Relaxed structures from a DFT study of interstitial H in amorphous InGaZnO4

They can include metastable forms and reference structures, such as a clean host or a free molecule. Learned potentials proposed many of the starting structures, and made any amorphous part.

A periodic cell (Ga24HIn24O96Zn24, charge -1), relaxed in r2SCAN:
169
Lattice="12.9229 0 0 0 12.9229 0 0 0 12.9229" pbc="T T T"
O 5.701 0.674 0.01
O 4.608 5.097 0.031
O 2.049 6.925 0.113
O 9.769 3.287 0.171
Ga 12.755 10.722 0.368
O 8.651 8.389 0.526
H 12.609 5.776 0.579
In 3.722 0.591 0.67
O 11.423 9.589 0.844
O 1.649 4.112 0.853
O 10.965 0.346 1.026
O 6.514 10.515 0.956
Ga 9.451 6.831 1.137
O 8.171 0.107 1.24
O 8.087 5.513 1.226
Ga 3.467 4.22 1.339
In 6.786 8.459 1.31
O 3.473 11.246 1.328
O 4.703 8.208 1.416
Ga 0.031 0.695 1.637
Zn 6.664 1.231 1.596
O 12.216 2.502 1.688
O 0.332 11.751 1.737
O 2.05 0.879 2.017
Ga 1.92 6.988 1.972
Ga 5.252 11.182 2.032
In 8.915 3.758 2.21
In 12.861 4.514 2.151
Ga 9.629 0.2 2.31
O 6.918 2.979 2.328
O 3.271 5.794 2.411
O 5.202 0.043 2.502
Zn 2.08 11.811 2.59
O 10.3 7.321 2.68
O 2.229 8.674 2.72
Zn 11.145 9.017 2.653
O 3.913 3.121 2.809
O 10.873 4.372 2.959
O 0.493 6.399 2.959
Ga 4.049 8.683 3.06
O 6.872 7.655 3.22
O 9.386 1.788 3.362
O 10.301 11.816 3.377
O 5.045 10.171 3.545
O 12.679 0.777 3.594
Ga 5.628 3.231 3.637
In 2.094 2.177 3.724
In 11.437 2.439 3.871
O 0.557 3.509 3.958
Zn 10.633 6.049 4.102
O 12.144 9.736 4.133
O 5.761 4.965 4.216
O 8.724 5.117 4.181
Zn 4.065 5.843 4.155
Ga 7.185 6.156 4.247
Zn 1.218 9.394 4.22
Zn 4.846 0.136 4.337
O 1.544 11.306 4.321
In 12.23 11.911 4.533
O 4.342 7.768 4.615
Zn 6.322 9.045 4.693
Zn 7.835 1.387 4.848
O 5.822 1.814 4.798
O 8.255 9.626 4.838
Zn 9.187 11.243 4.788
Zn 0.891 6.262 4.866
O 3.135 0.998 4.987
O 12.151 5.569 5.567
O 2.689 5.706 5.577
O 10.428 7.522 5.639
Zn 9.372 4.08 5.744
O 1.075 8.087 5.712
O 7.961 12.53 5.702
Zn 11.913 8.752 5.798
O 11.091 2.915 5.913
O 7.263 7.132 5.851
Ga 8.775 8.264 5.919
O 7.961 2.87 6.026
Zn 12.89 3.842 6.042
Zn 3.077 7.739 6.061
O 10.746 11.781 6.137
In 2.47 12.159 6.085
O 4.754 12.298 6.115
O 1.732 3.073 6.47
O 0.465 12.781 6.451
O 5.899 9.659 6.627
Zn 6.472 11.57 6.688
In 4.557 1.551 6.79
O 2.546 10.178 6.762
Ga 2.876 4.452 6.939
Zn 11.086 6.17 7.06
O 4.521 3.669 7.195
O 12.219 9.662 7.507
In 9.213 12.411 7.501
O 9.746 4.823 7.552
Zn 1.172 9.171 7.557
Zn 4.24 9.997 7.587
Ga 7.684 2.27 7.709
In 6.436 7.932 7.733
O 8.629 8.613 7.71
O 2.857 0.615 7.799
O 4.061 7.79 7.762
In 12.166 11.789 7.85
O 6.305 1.096 7.857
In 1.011 1.67 7.908
O 9.268 1.435 8.16
In 10.85 2.775 8.238
O 12.763 3.606 8.264
O 2.315 5.402 8.444
O 7.476 11.725 8.518
Zn 5.692 4.426 8.622
O 11.374 7.198 8.609
O 12.037 0.928 8.666
O 6.871 6.149 8.799
In 10.377 9.086 8.764
O 7.432 3.583 8.943
O 10.286 11.227 8.921
Ga 8.578 5.032 8.999
Ga 2.984 7.031 9.044
O 1.44 8.103 9.195
O 4.115 10.949 9.255
Zn 0.833 4.627 9.515
O 0.803 11.745 9.487
Ga 6.448 0.05 9.564
O 6.145 8.746 9.721
Ga 12.699 7.529 9.816
In 2.983 12.733 9.791
O 10.016 3.686 10.014
O 4.809 0.745 10.065
O 1.518 1.572 10.124
O 4.784 3.742 10.188
Zn 8.361 10.845 10.164
O 8.998 8.971 10.461
Ga 5.253 10.171 10.463
In 12.679 0.436 10.65
O 8.937 5.951 10.554
O 3.839 6.615 10.621
In 7.505 7.444 10.612
O 11.859 8.993 10.583
Zn 0.349 10.31 10.628
O 7.424 1.158 10.731
O 12.821 5.978 10.76
O 6.536 11.418 10.923
O 2.004 4.518 11.176
Ga 3.833 4.837 11.187
In 8.771 2.565 11.287
O 10.632 1.195 11.445
In 5.538 2.175 11.422
In 10.801 5.125 11.408
O 4.127 9.508 11.802
O 11.994 11.632 11.809
O 12.363 3.695 11.937
O 2.866 12.406 11.901
O 9.145 11.242 12.011
In 1.586 2.616 12.052
O 7.012 3.617 12.107
In 10.225 9.012 12.162
Ga 10.387 12.49 12.345
Ga 0.888 5.521 12.42
O 6.37 6.985 12.363
O 1.247 9.968 12.358
In 4.103 7.485 12.513
Ga 2.921 10.688 12.534
O 0.241 1.151 12.638
O 10.613 6.789 12.629
O 3.6 2.549 12.743
Zn 7.281 11.938 12.721
Ga 11.424 2.346 12.889
Ga 6.666 5.196 12.914

A periodic cell (Ga24HIn24O96Zn24, charge -1), relaxed in HSE06:
169
Lattice="12.9229 0 0 0 12.9229 0 0 0 12.9229" pbc="T T T"
O 5.674 0.724 0.021
O 4.612 5.096 0.026
O 2.058 6.92 0.112
O 9.734 3.211 0.216
Ga 12.761 10.717 0.35
O 8.654 8.384 0.539
H 12.609 5.802 0.588
In 3.711 0.598 0.655
O 11.433 9.581 0.819
O 1.637 4.122 0.853
O 10.965 0.323 1.028
O 6.502 10.493 0.971
Ga 9.448 6.82 1.135
O 8.096 5.497 1.221
O 8.163 0.071 1.269
Ga 3.462 4.215 1.324
In 6.794 8.452 1.321
O 3.469 11.25 1.321
O 4.72 8.179 1.407
Ga 0.012 0.691 1.629
Zn 6.664 1.208 1.603
O 12.214 2.496 1.682
O 0.343 11.757 1.701
O 2.05 0.885 2.01
Ga 1.922 6.967 1.968
Ga 5.237 11.171 2.037
In 8.92 3.739 2.21
In 12.859 4.495 2.155
Ga 9.637 0.184 2.312
O 6.939 2.958 2.346
O 3.277 5.783 2.402
O 5.196 0.023 2.508
Zn 11.148 9.021 2.637
Zn 2.069 11.824 2.585
O 10.322 7.31 2.659
O 2.241 8.646 2.727
O 3.922 3.131 2.804
O 10.872 4.35 2.956
O 0.507 6.365 2.956
Ga 4.06 8.649 3.049
O 6.887 7.644 3.217
O 9.397 1.767 3.362
O 10.29 11.79 3.375
O 5.042 10.14 3.531
O 12.631 0.748 3.573
Ga 5.64 3.231 3.634
In 2.121 2.184 3.696
In 11.437 2.427 3.868
O 0.564 3.47 3.945
Zn 4.068 5.821 4.146
Zn 10.63 6.045 4.092
O 12.151 9.736 4.125
O 5.774 4.96 4.214
O 8.735 5.124 4.198
Zn 1.229 9.404 4.215
Zn 4.835 0.16 4.34
Ga 7.192 6.154 4.258
O 1.533 11.321 4.321
In 12.211 11.904 4.53
O 4.351 7.744 4.605
Zn 6.324 9.039 4.7
O 5.819 1.821 4.799
Zn 9.176 11.248 4.796
Zn 7.836 1.381 4.851
Zn 0.888 6.268 4.87
O 8.254 9.624 4.852
O 3.119 1.013 4.989
O 12.153 5.568 5.569
O 2.69 5.685 5.576
O 10.428 7.531 5.64
O 1.101 8.094 5.708
O 7.965 12.529 5.723
Zn 9.377 4.055 5.751
Zn 11.912 8.764 5.794
O 11.091 2.904 5.9
O 7.258 7.146 5.854
Ga 8.776 8.264 5.924
O 7.96 2.859 6.027
Zn 12.871 3.83 6.041
Zn 3.096 7.693 6.058
O 10.751 11.795 6.139
In 2.454 12.182 6.087
O 4.745 12.321 6.121
O 1.705 3.079 6.505
O 0.463 12.799 6.467
O 5.893 9.668 6.646
Zn 6.461 11.587 6.709
In 4.555 1.544 6.803
O 2.536 10.226 6.78
Ga 2.864 4.441 6.944
Zn 11.073 6.173 7.056
O 4.502 3.651 7.199
Zn 1.173 9.178 7.539
O 12.221 9.678 7.499
In 9.219 12.418 7.505
O 9.749 4.817 7.559
Zn 4.221 9.998 7.6
Ga 7.683 2.268 7.708
In 6.448 7.956 7.74
O 8.638 8.612 7.714
O 2.854 0.629 7.809
O 4.049 7.801 7.769
In 12.168 11.797 7.848
O 6.299 1.105 7.868
In 1.002 1.664 7.917
O 9.273 1.441 8.142
In 10.845 2.772 8.27
O 12.742 3.596 8.287
O 2.323 5.407 8.445
O 7.486 11.75 8.533
Zn 5.673 4.414 8.623
O 11.386 7.223 8.59
O 12.036 0.928 8.679
O 6.865 6.171 8.792
In 10.379 9.091 8.765
O 7.423 3.604 8.906
O 10.287 11.222 8.9
Ga 8.553 5.051 8.971
Ga 2.978 7.037 9.048
O 1.437 8.105 9.182
O 4.129 10.963 9.272
Zn 0.837 4.631 9.506
O 0.794 11.758 9.483
Ga 6.458 0.063 9.584
O 6.16 8.759 9.727
Ga 12.702 7.542 9.803
In 3 12.748 9.791
O 10.003 3.678 10.037
O 4.818 0.751 10.08
O 1.518 1.576 10.131
O 4.778 3.751 10.206
Zn 8.37 10.849 10.167
O 8.959 5.977 10.502
O 9.006 8.971 10.469
Ga 5.266 10.182 10.473
In 12.692 0.44 10.649
O 3.822 6.618 10.63
In 7.511 7.446 10.602
O 11.857 8.993 10.578
Zn 0.344 10.319 10.62
O 7.424 1.196 10.724
O 12.82 5.991 10.746
O 6.55 11.424 10.94
O 1.992 4.518 11.181
Ga 3.82 4.843 11.197
In 8.773 2.571 11.32
In 5.545 2.189 11.423
In 10.813 5.156 11.353
O 10.644 1.199 11.45
O 4.136 9.513 11.806
O 12.011 11.644 11.801
O 2.876 12.409 11.894
O 12.328 3.733 11.956
O 9.167 11.25 12.006
In 1.579 2.625 12.053
O 7.014 3.634 12.094
In 10.229 8.981 12.161
O 6.385 6.979 12.346
O 1.255 9.976 12.343
Ga 10.409 12.493 12.338
Ga 0.877 5.525 12.423
In 4.103 7.493 12.507
Ga 2.926 10.694 12.527
O 0.232 1.175 12.628
O 10.588 6.778 12.61
O 3.571 2.563 12.755
Zn 7.329 11.875 12.751
Ga 11.417 2.359 12.888
Ga 6.668 5.202 12.909

A periodic cell (Ga24HIn24O96Zn24, charge -1), relaxed in r2SCAN:
169
Lattice="12.9229 0 0 0 12.9229 0 0 0 12.9229" pbc="T T T"
O 5.885 0.693 0.058
Ga 11.206 2.063 0.095
O 1.919 6.866 0.097
Ga 12.765 10.746 0.308
O 8.636 8.151 0.417
In 3.91 0.546 0.735
O 11.343 9.769 0.807
O 10.894 0.253 0.923
O 1.741 3.982 0.878
O 6.524 10.424 0.909
Ga 9.729 6.812 1.215
Ga 3.522 4.224 1.346
In 6.818 8.388 1.263
O 3.546 11.242 1.319
O 8.18 12.803 1.33
O 4.722 8.119 1.36
Zn 6.897 1.252 1.627
O 0.461 11.82 1.594
Ga 0.133 0.724 1.697
O 12.082 2.356 1.741
O 6.431 5.123 1.695
O 2.109 0.95 1.988
Ga 1.898 6.907 1.964
Ga 5.33 11.126 2.041
In 8.85 4.39 2.084
In 12.801 4.354 2.075
H 6.186 5.983 2.08
Ga 9.689 12.813 2.319
O 3.323 5.791 2.4
O 5.287 12.919 2.496
O 7.365 2.816 2.634
Zn 2.153 11.848 2.563
O 10.458 7.57 2.732
O 2.264 8.584 2.689
Zn 10.912 9.454 2.717
O 4.109 3.136 2.781
O 0.47 6.24 2.865
Ga 4.09 8.592 3.012
O 10.88 4.294 3.094
O 6.822 7.531 3.17
O 10.327 11.344 3.23
O 5.075 10.088 3.515
O 12.647 0.667 3.586
O 9.559 1.208 3.622
Ga 5.841 3.255 3.634
In 2.268 2.259 3.719
In 11.347 2.31 3.887
O 0.601 3.41 3.895
Zn 10.745 6.152 4.044
Zn 4.13 5.78 4.148
O 8.784 5.273 4.246
Zn 1.307 9.388 4.178
O 12.286 9.772 4.168
Zn 4.951 0.143 4.328
O 1.694 11.294 4.279
O 5.816 4.917 4.428
Ga 7.183 6.167 4.374
O 4.402 7.719 4.59
In 12.354 11.861 4.612
Zn 6.331 9.02 4.702
Zn 7.946 1.376 4.776
O 5.9 1.813 4.814
Zn 0.932 6.24 4.787
O 8.264 9.617 4.76
Zn 9.227 11.259 4.821
O 3.226 0.987 4.947
O 12.217 5.576 5.546
O 2.726 5.677 5.537
Zn 9.455 4.106 5.684
O 10.465 7.541 5.657
O 1.148 8.05 5.657
Zn 11.972 8.73 5.75
O 8.01 12.498 5.759
O 11.149 2.915 5.919
Zn 0.045 3.809 5.896
O 7.271 7.225 5.885
Ga 8.824 8.317 5.892
O 8.071 2.859 6.003
Zn 3.124 7.717 6.018
O 10.78 11.824 6.1
In 2.575 12.151 6.055
O 4.831 12.302 6.112
O 1.834 3.054 6.38
O 0.55 12.733 6.421
O 5.922 9.668 6.642
O 2.585 10.169 6.731
Zn 6.535 11.542 6.686
In 4.651 1.56 6.755
Ga 2.959 4.43 6.895
Zn 11.156 6.178 7.027
O 4.608 3.67 7.202
O 9.802 4.84 7.525
Zn 1.192 9.171 7.493
O 12.251 9.67 7.457
In 9.267 12.434 7.53
Zn 4.258 9.979 7.588
Ga 7.774 2.292 7.686
O 4.097 7.8 7.73
O 8.663 8.736 7.669
O 2.933 0.625 7.774
In 1.094 1.667 7.844
In 6.517 7.988 7.778
In 12.228 11.79 7.833
O 6.374 1.149 7.883
O 9.337 1.458 8.218
In 10.929 2.81 8.167
O 12.872 3.565 8.161
O 2.413 5.36 8.424
O 7.517 11.724 8.542
O 12.12 0.944 8.603
Zn 5.808 4.408 8.612
O 11.352 7.209 8.585
In 10.425 9.124 8.734
O 6.973 6.165 8.79
O 10.384 11.262 8.902
O 7.594 3.59 8.989
Ga 8.671 5.116 8.967
Ga 2.96 7.059 8.953
O 1.409 8.082 9.116
O 4.118 10.93 9.256
Zn 0.847 4.647 9.389
O 0.873 11.754 9.458
Ga 6.486 0.061 9.552
Ga 12.68 7.504 9.793
O 6.193 8.744 9.765
In 3.017 12.728 9.78
O 10.295 3.725 10.022
O 4.846 0.737 10.08
O 1.59 1.538 10.135
Zn 8.27 10.739 10.142
O 4.865 3.766 10.17
O 9.026 8.925 10.416
O 11.897 9.006 10.539
Ga 5.243 10.156 10.476
In 12.698 0.471 10.594
O 8.967 5.899 10.611
O 3.687 6.628 10.576
Zn 0.392 10.308 10.574
O 7.471 1.159 10.713
O 12.864 5.913 10.658
In 7.551 7.415 10.69
O 6.511 11.416 10.932
In 8.825 2.618 11.045
Ga 3.708 4.821 10.972
O 1.925 4.332 11.102
O 10.601 1.116 11.359
In 5.611 2.157 11.427
In 10.743 5.154 11.604
O 12.058 11.668 11.723
O 4.091 9.501 11.79
O 9.124 11.147 11.947
O 2.912 12.461 11.936
In 1.817 2.454 12.111
O 7.03 3.629 12.113
In 10.239 9.001 12.144
Ga 10.378 12.382 12.205
Ga 0.929 5.469 12.301
O 6.275 6.927 12.287
O 1.268 9.973 12.328
In 4.021 7.471 12.462
Ga 2.925 10.724 12.534
O 0.113 1.385 12.555
O 10.838 6.973 12.627
Zn 7.282 11.909 12.722
O 3.779 2.467 12.76
O 9.864 3.338 12.824
O 4.334 5.117 12.756
Ga 6.268 5.115 12.783
O 12.352 4.613 12.902

A periodic cell (Ga24HIn24O96Zn24, charge -1), relaxed in HSE06:
169
Lattice="12.9229 0 0 0 12.9229 0 0 0 12.9229" pbc="T T T"
O 5.877 0.708 0.049
O 12.358 4.647 -0.001
Ga 11.213 2.048 0.083
O 1.935 6.86 0.105
Ga 12.767 10.74 0.292
O 8.652 8.174 0.486
In 3.908 0.528 0.697
O 11.354 9.756 0.786
O 10.892 0.25 0.913
O 1.749 3.969 0.893
O 6.518 10.426 0.928
Ga 9.739 6.818 1.239
In 6.828 8.405 1.284
O 3.54 11.235 1.301
O 8.184 12.819 1.314
Ga 3.518 4.253 1.356
O 4.744 8.103 1.353
Zn 6.902 1.263 1.607
O 0.464 11.826 1.562
Ga 0.122 0.716 1.699
O 12.085 2.348 1.729
O 6.439 5.146 1.688
O 2.106 0.944 1.972
Ga 1.897 6.907 1.968
Ga 5.309 11.124 2.044
In 12.805 4.338 2.081
In 8.847 4.419 2.131
H 6.199 6.003 2.07
Ga 9.687 12.807 2.309
O 3.329 5.808 2.406
Zn 2.144 11.848 2.543
O 5.256 12.914 2.482
O 7.364 2.839 2.611
O 10.505 7.564 2.737
O 2.275 8.575 2.698
Zn 10.926 9.463 2.705
O 4.115 3.157 2.773
O 0.487 6.214 2.867
Ga 4.103 8.565 3.006
O 10.888 4.272 3.106
O 6.828 7.534 3.175
O 10.288 11.327 3.207
O 5.075 10.067 3.501
O 12.599 0.641 3.569
O 9.553 1.2 3.609
Ga 5.855 3.263 3.628
In 2.295 2.258 3.667
In 11.333 2.294 3.878
O 0.62 3.375 3.88
Zn 10.765 6.15 4.051
Zn 4.133 5.769 4.159
Zn 1.322 9.408 4.185
O 12.297 9.804 4.173
Zn 4.93 0.182 4.316
O 8.789 5.285 4.262
O 1.713 11.315 4.275
O 5.828 4.92 4.422
Ga 7.185 6.177 4.382
O 4.405 7.708 4.589
In 12.373 11.871 4.646
Zn 6.333 9.027 4.713
Zn 7.951 1.357 4.788
O 5.903 1.823 4.8
Zn 0.932 6.252 4.796
O 8.263 9.616 4.786
Zn 9.229 11.257 4.818
O 3.211 1.024 4.955
O 2.726 5.662 5.546
O 12.225 5.571 5.553
Zn 9.454 4.093 5.696
O 10.473 7.556 5.665
O 1.165 8.062 5.656
Zn 11.968 8.762 5.75
O 8.014 12.488 5.77
O 11.155 2.897 5.91
Zn 0.037 3.789 5.872
O 7.275 7.23 5.893
Ga 8.83 8.315 5.903
O 8.075 2.845 5.999
Zn 3.134 7.684 6.022
O 10.781 11.827 6.102
In 2.572 12.172 6.057
O 4.818 12.327 6.1
O 1.799 3.065 6.432
O 0.544 12.717 6.422
O 5.915 9.671 6.659
O 2.574 10.208 6.746
Zn 6.518 11.557 6.694
In 4.645 1.561 6.757
Ga 2.943 4.424 6.913
Zn 11.147 6.181 7.027
O 4.588 3.66 7.205
O 9.81 4.834 7.526
Zn 1.194 9.176 7.489
O 12.254 9.683 7.462
In 9.267 12.425 7.528
Zn 4.236 9.962 7.601
Ga 7.772 2.282 7.679
O 4.071 7.806 7.744
O 8.672 8.732 7.677
O 2.923 0.635 7.777
In 6.538 8.004 7.779
In 12.228 11.79 7.839
O 6.367 1.148 7.873
In 1.092 1.677 7.88
O 9.341 1.451 8.188
In 10.925 2.797 8.168
O 12.85 3.544 8.215
O 2.407 5.368 8.434
O 7.521 11.736 8.547
O 12.126 0.934 8.61
Zn 5.802 4.409 8.613
O 11.36 7.229 8.574
In 10.423 9.124 8.747
O 6.986 6.18 8.787
O 10.382 11.252 8.884
O 7.579 3.597 8.951
Ga 8.691 5.087 8.98
Ga 2.948 7.063 8.972
O 1.399 8.085 9.12
O 4.117 10.932 9.267
Zn 0.841 4.657 9.397
O 0.862 11.756 9.458
Ga 6.491 0.066 9.551
Ga 12.671 7.511 9.795
O 6.198 8.75 9.758
In 3.029 12.733 9.776
O 10.247 3.729 10.004
O 4.853 0.737 10.075
O 1.596 1.528 10.143
Zn 8.264 10.732 10.148
O 4.861 3.779 10.178
O 9.017 8.911 10.429
O 11.883 9.005 10.542
Ga 5.247 10.157 10.475
In 12.709 0.465 10.592
O 8.969 5.898 10.609
O 3.675 6.624 10.591
Zn 0.384 10.304 10.57
O 7.466 1.181 10.694
O 12.859 5.925 10.662
In 7.54 7.393 10.653
O 6.513 11.413 10.933
Ga 3.702 4.819 10.989
In 8.827 2.607 11.06
O 1.919 4.34 11.119
O 10.6 1.104 11.352
In 5.606 2.161 11.417
In 10.722 5.137 11.626
O 12.066 11.676 11.719
O 4.101 9.488 11.789
O 9.132 11.144 11.945
O 2.933 12.435 11.917
In 1.807 2.468 12.115
O 7.027 3.625 12.101
In 10.222 8.982 12.152
Ga 10.386 12.377 12.196
Ga 0.92 5.493 12.297
O 6.291 6.913 12.264
O 1.27 9.973 12.317
O 0.108 1.402 12.531
In 4.046 7.465 12.461
Ga 2.929 10.707 12.521
O 10.8 6.96 12.622
O 3.763 2.435 12.725
Zn 7.286 11.893 12.73
O 9.896 3.336 12.785
O 4.345 5.105 12.763
Ga 6.281 5.113 12.782

A periodic cell (Ga24HIn24O96Zn24, charge -1), relaxed in r2SCAN:
169
Lattice="12.9229 0 0 0 12.9229 0 0 0 12.9229" pbc="T T T"
O 5.759 0.626 0.045
Ga 11.412 2.496 0.038
Ga 6.59 5.165 0.015
O 4.588 5.021 0.084
O 8.433 8.349 0.127
O 9.649 3.119 0.288
Ga 12.756 10.756 0.388
In 3.78 0.554 0.753
O 1.617 3.97 0.84
O 11.348 9.721 0.863
Ga 9.377 6.953 1.007
O 6.502 10.489 0.986
O 10.983 0.259 1.115
O 8.082 5.56 1.164
O 0.195 6.259 1.161
O 8.164 0.007 1.338
In 6.71 8.434 1.296
Ga 3.401 4.201 1.362
O 4.612 8.171 1.377
O 3.472 11.24 1.359
Zn 6.722 1.21 1.628
Ga 1.857 7 1.618
Ga 12.902 0.72 1.678
O 0.369 11.791 1.73
O 12.153 2.499 1.789
O 2.033 0.911 2.056
Ga 5.248 11.148 2.082
In 8.878 3.785 2.188
In 12.825 4.519 2.253
Ga 9.643 0.069 2.376
O 6.924 2.966 2.368
O 2.943 5.733 2.428
O 5.204 0.02 2.531
O 10.035 7.647 2.564
Zn 2.081 11.863 2.625
O 2.094 8.534 2.653
Zn 10.726 9.512 2.72
O 3.881 3.143 2.854
O 10.773 4.371 2.989
Ga 3.95 8.63 3.017
H 12.665 7.097 3.211
O 6.817 7.675 3.192
O 10.236 11.487 3.288
O 9.409 1.612 3.476
O 12.585 0.725 3.636
O 4.984 10.098 3.551
Ga 5.606 3.237 3.656
In 2.065 2.213 3.778
Zn 10.45 6.222 3.834
O 12.583 6.32 3.78
In 11.399 2.437 3.949
O 0.501 3.517 4.02
O 5.641 5.003 4.144
Zn 3.877 5.808 4.106
O 8.641 5.178 4.155
Ga 7.073 6.17 4.228
Zn 1.169 9.334 4.175
O 12.12 9.72 4.163
O 1.576 11.237 4.324
Zn 4.85 0.167 4.359
O 4.266 7.713 4.555
In 12.288 11.859 4.599
Zn 6.34 9.031 4.7
O 5.834 1.833 4.823
O 8.345 9.523 4.829
Zn 7.863 1.402 4.863
Zn 9.186 11.201 4.88
O 3.122 0.989 4.993
Zn 0.626 6.209 5.547
O 2.632 5.706 5.636
O 10.485 7.323 5.617
Zn 9.342 4.207 5.75
O 7.964 12.519 5.71
O 7.216 7.142 5.819
O 1.082 8.113 5.762
Zn 11.881 8.687 5.78
Ga 8.819 8.125 5.901
O 7.996 2.909 6.034
O 11.111 3.073 5.954
Zn 3.092 7.714 6.057
O 10.735 11.839 6.113
In 2.49 12.146 6.091
O 4.775 12.315 6.133
Zn 12.847 4.04 6.238
O 0.472 12.729 6.448
O 1.682 3.068 6.488
O 5.943 9.661 6.638
Zn 6.481 11.576 6.717
In 4.569 1.537 6.826
O 2.565 10.197 6.794
Ga 2.871 4.416 6.947
Zn 11.373 6.025 7.051
O 4.51 3.632 7.215
Zn 1.169 9.198 7.549
O 12.198 9.663 7.465
In 9.227 12.47 7.5
O 9.773 4.895 7.57
Zn 4.26 9.974 7.584
Ga 7.701 2.336 7.726
O 4.092 7.822 7.744
O 8.683 8.511 7.684
O 2.857 0.605 7.813
In 6.479 7.949 7.785
O 6.335 1.144 7.881
In 1.014 1.657 7.926
In 12.169 11.788 7.872
O 9.281 1.481 8.177
In 10.835 2.835 8.296
O 12.787 3.549 8.383
O 2.35 5.389 8.453
O 7.497 11.761 8.515
O 6.777 6.084 8.63
O 11.431 7.175 8.6
O 12.036 0.92 8.666
Zn 5.667 4.396 8.669
In 10.417 9.066 8.716
Ga 8.455 5.211 8.871
O 10.29 11.239 8.887
O 7.496 3.618 8.999
Ga 3.028 7.022 9.009
O 1.498 8.117 9.171
O 4.188 10.965 9.236
Zn 0.891 4.646 9.526
O 0.83 11.757 9.488
Ga 6.481 0.084 9.573
Ga 12.766 7.557 9.795
O 6.223 8.721 9.812
In 3.003 12.713 9.802
O 4.827 0.728 10.089
O 10.139 3.708 10.119
O 1.54 1.541 10.155
O 4.765 3.706 10.235
Zn 8.454 10.95 10.152
O 9.101 9.084 10.406
O 8.894 6.047 10.457
O 3.951 6.557 10.52
Ga 5.325 10.206 10.451
O 11.922 9.025 10.551
Zn 0.397 10.341 10.649
In 12.668 0.477 10.665
O 7.454 1.184 10.741
O 12.866 6.008 10.751
In 7.647 7.638 10.907
O 6.603 11.438 10.931
O 1.986 4.422 11.19
Ga 3.81 4.837 11.211
In 8.775 2.633 11.284
In 10.796 5.338 11.27
O 10.674 1.268 11.497
In 5.557 2.151 11.464
O 4.157 9.587 11.779
O 12.024 11.68 11.813
O 2.857 12.44 11.938
O 9.186 11.309 12.017
In 1.742 2.51 12.088
O 7.006 3.613 12.128
In 10.292 9.147 12.121
O 12.207 4.117 12.344
O 6.274 6.94 12.374
In 4.165 7.553 12.359
O 1.253 9.973 12.397
Ga 10.42 12.56 12.387
Ga 0.83 5.441 12.453
O 0.163 1.311 12.648
O 10.598 6.944 12.557
Ga 2.924 10.714 12.554
O 2.24 6.857 12.737
O 3.694 2.476 12.8
Zn 7.287 11.93 12.753
